Relaxed surfaces of HfCoSb (F-43m)

Miller indices refer to the conventional cell with roughly a = 6.0 Å. A slab's termination, or an adsorbate's site, needn't be the most stable one. Unless it was free, the lattice is the bulk crystal's, which may come from another functional.

A (110) slab (7 Co, 7 Hf and 7 Sb atoms), relaxed in r2SCAN+rVV10:
21
Lattice="4.2488 0 0 0 6.0087 0 0 0 27.7465" pbc="T T F"
Sb 0 3.061 7.342
Hf 0 0.03 7.598
Co 2.124 1.486 7.652
Hf 2.124 2.968 9.576
Co 0 4.547 9.618
Sb 2.124 5.975 9.658
Sb 0 2.998 11.737
Co 2.124 1.488 11.755
Hf 0 6.006 11.758
Hf 2.124 2.993 13.873
Co 0 4.498 13.873
Sb 2.124 5.996 13.873
Co 2.124 1.488 15.992
Sb 0 2.998 16.009
Hf 0 6.006 15.989
Co 0 4.547 18.129
Sb 2.124 5.975 18.088
Hf 2.124 2.968 18.17
Hf 0 0.03 20.148
Co 2.124 1.486 20.095
Sb 0 3.061 20.404

A (111) slab (4 Co, 4 Hf and 4 Sb atoms), relaxed in r2SCAN+rVV10 with the first 6 atoms held:
12
Lattice="4.2488 0 0 -2.1244 3.6796 0 0 0 27.142" pbc="T T F"
Sb 2.124 1.227 10.969
Co 0 0 11.836
Hf 0 2.453 12.704
Sb 0 0 14.438
Co 0 2.453 15.306
Hf 2.124 1.227 16.173
Sb 0 2.453 7.601
Co 2.124 1.227 8.373
Hf 0 0 9.216
Sb 0 2.453 17.919
Co 2.124 1.227 18.777
Hf 0 0 19.621

A (311) slab (9 Co, 9 Hf and 9 Sb atoms), relaxed in r2SCAN+rVV10 with the first 12 atoms held:
27
Lattice="4.2488 0 0 -2.1244 7.0459 0 0 0 30.8524" pbc="T T F"
Hf 0 3.843 12.029
Co 0 1.281 12.482
Sb 2.124 5.765 12.935
Hf 2.124 0.641 13.841
Co 0 5.124 14.294
Sb 0 2.562 14.747
Hf 2.124 4.484 15.653
Co 2.124 1.922 16.106
Sb 0 6.405 16.559
Hf 0 1.281 17.464
Co 2.124 5.765 17.917
Sb 2.124 3.203 18.37
Sb 0 1.356 7.597
Hf 2.124 3.213 8.442
Co 2.125 0.74 8.921
Sb 0 5.168 9.25
Hf 2.125 7.031 10.222
Co 2.124 4.44 10.664
Sb 2.124 1.921 11.151
Hf 0 5.12 19.282
Co 0 2.566 19.743
Sb 0 0.031 20.148
Hf 2.124 1.946 21.149
Co 0 6.427 21.505
Sb 0 3.89 22.031
Hf 2.124 5.871 22.802
Co 2.124 3.443 23.194

A (111) slab (6 Co, 6 Hf and 6 Sb atoms), relaxed in r2SCAN+rVV10 with the first 6 atoms held:
18
Lattice="4.2488 0 0 -2.1244 3.6796 0 0 0 34.0803" pbc="T T F"
Sb 0 0 14.438
Co 0 2.453 15.306
Hf 2.124 1.227 16.173
Sb 0 2.453 17.907
Co 2.124 1.227 18.775
Hf 0 0 19.642
Sb 0 2.453 7.604
Co 2.124 1.227 8.379
Hf 0 0 9.219
Sb 2.124 1.227 10.976
Co 0 0 11.837
Hf 0 2.453 12.702
Sb 2.124 1.227 21.379
Co 0 0 22.243
Hf 0 2.453 23.116
Sb 0 0 24.858
Co 0 2.453 25.721
Hf 2.124 1.227 26.563
